Relaxed surfaces of AgCd3Cl8 (C2/m)

Miller indices refer to the conventional cell with roughly a = 13.1 Å, b = 7.9 Å, c = 7.8 Å, beta = 125.8°. A slab's termination, or an adsorbate's site, needn't be the most stable one. Unless it was free, the lattice is the bulk crystal's, which may come from another functional.

A (20-1) slab (2 Ag, 6 Cd and 16 Cl atoms), relaxed in r2SCAN+rVV10 with the first 8 atoms held:
24
Lattice="7.5929 0 0 3.6387 6.6642 0 0 0 23.0497" pbc="T T F"
Cl 3.601 2.137 10.081
Cl 7.362 2.055 10.095
Cl 9.033 5.36 10.05
Cl 5.332 5.477 10.095
Cl 5.373 0.875 12.955
Cl 1.671 0.992 12.999
Cl 7.103 4.215 12.969
Cl 3.342 4.297 12.955
Cl 9.294 3.207 7.194
Cl 5.588 3.315 7.246
Cl 11.026 6.542 7.202
Cl 7.269 6.621 7.194
Cd 1.699 1.008 8.64
Cd 5.494 1.005 8.649
Cd 3.514 4.34 8.649
Ag 7.313 4.339 8.646
Ag 3.392 2.013 14.403
Cd 7.19 2.011 14.4
Cd 5.211 5.347 14.4
Cd 9.005 5.343 14.409
Cl 5.117 3.036 15.804
Cl 10.911 6.474 15.848
Cl 9.003 3.145 15.855
Cl 7.075 6.395 15.855

A (31-1) slab (8 Ag, 24 Cd and 64 Cl atoms), relaxed in r2SCAN+rVV10 with the first 60 atoms held:
96
Lattice="7.5929 0 0 0.0694 21.3479 0 0 0 32.4043" pbc="T T F"
Cl 5.114 4.406 12.545
Cl 5.149 15.08 12.545
Cd 1.416 1.703 12.609
Cd 5.212 1.703 12.609
Cl 1.412 4.331 12.646
Cl 1.454 9.749 12.573
Cd 1.45 12.377 12.609
Cd 5.247 12.377 12.609
Cl 1.447 15.005 12.646
Cl 1.488 20.423 12.573
Cl 5.345 9.675 12.673
Cl 5.38 20.349 12.673
Cl 3.321 1.524 14.426
Cl 7.082 1.601 14.394
Cl 3.184 6.944 14.386
Cl 7.016 6.867 14.418
Cd 3.27 9.571 14.406
Ag 7.066 9.571 14.406
Cl 3.355 12.198 14.426
Cl 7.116 12.275 14.394
Cl 7.051 17.541 14.418
Cl 3.219 17.618 14.386
Cd 3.304 20.245 14.406
Ag 7.101 20.245 14.406
Cl 1.194 9.467 16.138
Cl 1.229 20.141 16.138
Cl 5.092 4.137 16.166
Cd 1.293 6.764 16.202
Cd 5.089 6.764 16.202
Cl 5.086 9.392 16.239
Cl 5.127 14.81 16.166
Cd 1.327 17.438 16.202
Cd 5.124 17.438 16.202
Cl 5.12 20.066 16.239
Cl 1.391 4.062 16.266
Cl 1.425 14.736 16.266
Cl 3.062 1.254 18.011
Cl 6.823 1.331 17.979
Ag 3.112 3.958 17.999
Cd 6.908 3.958 17.999
Cl 6.994 6.585 18.018
Cl 3.162 6.662 17.986
Cl 3.096 11.928 18.011
Cl 6.857 12.005 17.979
Ag 3.147 14.632 17.999
Cd 6.943 14.632 17.999
Cl 3.197 17.336 17.986
Cl 7.029 17.259 18.018
Cl 4.833 3.854 19.731
Cl 4.868 14.528 19.731
Cd 1.135 1.152 19.795
Cd 4.931 1.152 19.795
Cl 1.132 3.78 19.832
Cl 1.173 9.198 19.759
Cd 1.17 11.826 19.795
Cd 4.966 11.826 19.795
Cl 1.166 14.454 19.832
Cl 1.208 19.872 19.759
Cl 5.064 9.123 19.859
Cl 5.099 19.797 19.859
Cl 7.413 18.644 7.429
Cl 3.584 18.838 7.608
Cl 5.619 15.31 8.845
Cd 5.5 17.861 8.869
Cl 1.729 15.299 9.007
Cd 1.666 17.942 8.961
Cl 5.015 5.171 9.335
Cl 1.419 5.253 9.414
Cl 7.095 1.861 10.75
Cd 7.028 4.436 10.703
Ag 3.477 15.155 10.745
Cl 7.142 12.532 10.793
Cl 3.392 12.591 10.776
Cd 7.254 15.202 10.832
Cl 3.567 17.665 10.829
Cl 7.338 17.834 10.801
Cl 3.332 1.751 10.854
Ag 3.233 4.664 10.941
Ag 6.979 19.539 21.463
Cl 6.811 1.104 21.55
Cl 2.875 6.369 21.603
Cl 6.646 6.538 21.575
Cd 2.959 9.001 21.573
Cl 6.821 11.612 21.628
Cl 3.071 11.67 21.611
Cl 3.048 0.994 21.655
Ag 6.736 9.048 21.659
Cd 3.185 19.767 21.701
Cl 1.201 18.949 22.99
Cl 5.198 19.032 23.069
Cd 0.954 6.261 23.443
Cl 0.891 8.904 23.398
Cd 4.713 6.342 23.535
Cl 4.593 8.893 23.559
Cl 6.629 5.365 24.796
Cl 2.8 5.558 24.975

A (10-1) slab (6 Ag, 18 Cd and 48 Cl atoms), relaxed in r2SCAN+rVV10 with the first 32 atoms held:
72
Lattice="7.749 0 0 0 20.5336 0 0 0 27.2481" pbc="T T F"
Cl 1.885 5.29 10.86
Cl 5.864 5.29 10.86
Cl 1.885 15.557 10.86
Cl 5.864 15.557 10.86
Cl 0 2.77 12.633
Cl 3.875 7.852 12.648
Cl 0 13.037 12.633
Cl 3.875 18.118 12.648
Cl 3.875 2.964 12.728
Cd 0 5.408 12.688
Ag 3.875 5.408 12.688
Cl 0 8.046 12.743
Cl 3.875 13.231 12.728
Cd 0 15.675 12.688
Ag 3.875 15.675 12.688
Cl 0 18.312 12.743
Cl 1.99 0.431 14.52
Cl 5.759 0.431 14.52
Cl 1.885 5.526 14.516
Cl 5.864 5.526 14.516
Cd 1.937 8.112 14.518
Cd 5.812 8.112 14.518
Cl 1.99 10.698 14.52
Cl 5.759 10.698 14.52
Cl 1.885 15.793 14.516
Cl 5.864 15.793 14.516
Cd 1.937 18.378 14.518
Cd 5.812 18.378 14.518
Cl 3.875 8.178 16.293
Cl 3.875 18.445 16.293
Cl 0 8.372 16.388
Cl 0 18.638 16.388
Cl 1.833 9.221 7.939
Cl 5.916 9.221 7.939
Cl 1.833 19.488 7.939
Cl 5.916 19.488 7.939
Cl 0 2.469 9.048
Cl 0 12.736 9.048
Cl 3.875 2.417 9.078
Cl 3.875 12.684 9.078
Cd 3.875 10.082 9.162
Cd 3.875 20.349 9.162
Ag 0 9.887 9.451
Ag 0 20.154 9.451
Cd 1.886 2.706 10.802
Cd 5.863 2.706 10.802
Cd 1.886 12.973 10.802
Cd 5.863 12.973 10.802
Cl 1.933 0.071 11.031
Cl 5.816 0.071 11.031
Cl 1.933 10.338 11.031
Cl 5.816 10.338 11.031
Cl 0 2.967 16.215
Cl 0 13.234 16.215
Ag 0 0.555 16.328
Cl 3.875 3.214 16.314
Ag 0 10.822 16.328
Cl 3.875 13.481 16.314
Cd 3.875 0.576 16.361
Cd 3.875 10.843 16.361
Cl 1.972 0.725 18.183
Cl 5.777 0.725 18.183
Cd 1.972 3.3 18.165
Cd 5.777 3.3 18.165
Cl 1.972 10.992 18.183
Cl 5.777 10.992 18.183
Cd 1.972 13.567 18.165
Cd 5.777 13.567 18.165
Cl 0 4.343 19.311
Cl 0 14.61 19.311
Cl 3.875 4.023 19.653
Cl 3.875 14.29 19.653

A (20-1) slab (4 Ag, 12 Cd and 32 Cl atoms), relaxed in r2SCAN+rVV10 with the first 24 atoms held:
48
Lattice="7.5929 0 0 3.6387 6.6642 0 0 0 34.5591" pbc="T T F"
Cl 5.373 0.875 12.955
Cl 1.671 0.992 12.999
Cl 7.103 4.215 12.969
Cl 3.342 4.297 12.955
Ag 3.393 2.013 14.402
Cd 7.189 2.013 14.402
Cd 5.212 5.345 14.402
Cd 9.008 5.345 14.402
Cl 5.114 3.034 15.805
Cl 9.005 3.152 15.85
Cl 7.082 6.393 15.85
Cl 10.914 6.476 15.835
Cl 3.184 1.889 18.724
Cl 7.016 1.971 18.709
Cl 5.092 5.213 18.709
Cl 8.984 5.33 18.754
Cd 5.089 3.02 20.157
Cd 8.885 3.02 20.157
Cd 6.908 6.352 20.157
Ag 10.705 6.352 20.157
Cl 1.194 0.709 21.56
Cl 5.086 0.826 21.604
Cl 3.162 4.068 21.604
Cl 6.994 4.15 21.59
Cl 9.294 3.207 7.194
Cl 5.588 3.315 7.246
Cl 11.026 6.542 7.202
Cl 7.269 6.621 7.194
Cd 1.699 1.008 8.64
Cd 5.494 1.005 8.649
Cd 3.514 4.34 8.649
Ag 7.313 4.339 8.646
Cl 3.601 2.137 10.081
Cl 7.362 2.055 10.095
Cl 9.033 5.36 10.05
Cl 5.332 5.477 10.095
Cl 8.766 2.888 24.464
Cl 5.064 3.005 24.509
Cl 10.496 6.228 24.479
Cl 6.735 6.31 24.464
Cd 1.167 0.692 25.919
Cd 4.965 0.696 25.91
Cd 2.99 4.024 25.91
Ag 6.785 4.026 25.913
Cl 8.51 5.049 27.313
Cl 6.829 1.744 27.365
Cl 3.072 1.823 27.357
Cl 4.803 5.158 27.365

A (31-1) slab (8 Ag, 24 Cd and 64 Cl atoms), relaxed in r2SCAN+rVV10 with the first 48 atoms held:
96
Lattice="7.5945 0 0 0.0664 21.3496 0 0 0 30.6313" pbc="T T F"
Cl 3.328 1.531 12.646
Cl 7.091 1.608 12.615
Cl 7.025 6.877 12.641
Cl 3.192 6.953 12.609
Cd 3.277 9.58 12.628
Ag 7.074 9.58 12.628
Cl 3.362 12.206 12.646
Cl 7.124 12.282 12.615
Cl 3.226 17.628 12.609
Cl 7.058 17.552 12.641
Cd 3.31 20.254 12.628
Ag 7.108 20.254 12.628
Cl 5.101 4.146 14.39
Cd 1.301 6.774 14.425
Cd 5.098 6.774 14.425
Cl 1.203 9.476 14.36
Cl 5.135 14.821 14.39
Cd 1.334 17.449 14.425
Cd 5.131 17.449 14.425
Cl 1.236 20.15 14.36
Cl 1.399 4.072 14.491
Cl 5.095 9.402 14.461
Cl 1.432 14.747 14.491
Cl 5.128 20.077 14.461
Cl 3.073 1.266 16.236
Cl 6.835 1.342 16.205
Ag 3.122 3.968 16.223
Cd 6.919 3.968 16.223
Cl 7.004 6.595 16.241
Cl 3.172 6.671 16.21
Cl 3.106 11.94 16.236
Cl 6.868 12.017 16.205
Ag 3.155 14.643 16.223
Cd 6.953 14.643 16.223
Cl 3.205 17.346 16.21
Cl 7.037 17.27 16.241
Cd 1.146 1.163 18.02
Cd 4.943 1.163 18.02
Cl 4.845 3.864 17.955
Cl 1.182 9.21 17.985
Cd 1.179 11.838 18.02
Cd 4.976 11.838 18.02
Cl 4.879 14.539 17.955
Cl 1.216 19.884 17.985
Cl 1.143 3.791 18.056
Cl 5.074 9.136 18.086
Cl 1.176 14.466 18.056
Cl 5.108 19.811 18.086
Cl 5.087 5.414 7.829
Cl 5.12 16.088 7.829
Cl 1.487 5.437 7.851
Cl 1.52 16.112 7.851
Cl 7.101 1.981 8.999
Cl 7.134 12.656 8.999
Cl 3.328 1.853 9.074
Cd 7.088 4.57 9.13
Cl 3.361 12.528 9.074
Cd 7.122 15.245 9.13
Ag 3.29 4.794 9.373
Ag 3.323 15.469 9.373
Cd 1.427 1.668 10.81
Cd 5.193 1.722 10.82
Cl 1.457 9.716 10.785
Cd 1.46 12.343 10.81
Cd 5.227 12.397 10.82
Cl 1.49 20.391 10.785
Cl 5.349 9.685 10.888
Cl 5.382 20.36 10.888
Cl 1.438 4.35 10.995
Cl 5.153 4.4 10.981
Cl 1.471 15.024 10.995
Cl 5.187 15.075 10.981
Cl 3.047 1.015 19.84
Cl 6.657 6.56 19.827
Cd 2.969 9.017 19.798
Cl 3.08 11.69 19.84
Cl 6.69 17.235 19.827
Cd 3.002 19.692 19.798
Cl 6.797 0.958 19.857
Cl 2.884 6.384 19.855
Ag 6.745 9.07 19.89
Cl 6.831 11.633 19.857
Cl 2.918 17.059 19.855
Ag 6.778 19.745 19.89
Cl 0.901 8.938 21.629
Cl 0.934 19.613 21.629
Cd 0.969 6.303 21.704
Cd 1.002 16.978 21.704
Cd 4.723 6.379 21.791
Cl 4.599 8.926 21.79
Cd 4.757 17.053 21.791
Cl 4.632 19.601 21.79
Cl 6.644 5.404 23.051
Cl 6.677 16.078 23.051
Cl 2.814 5.596 23.233
Cl 2.847 16.271 23.233
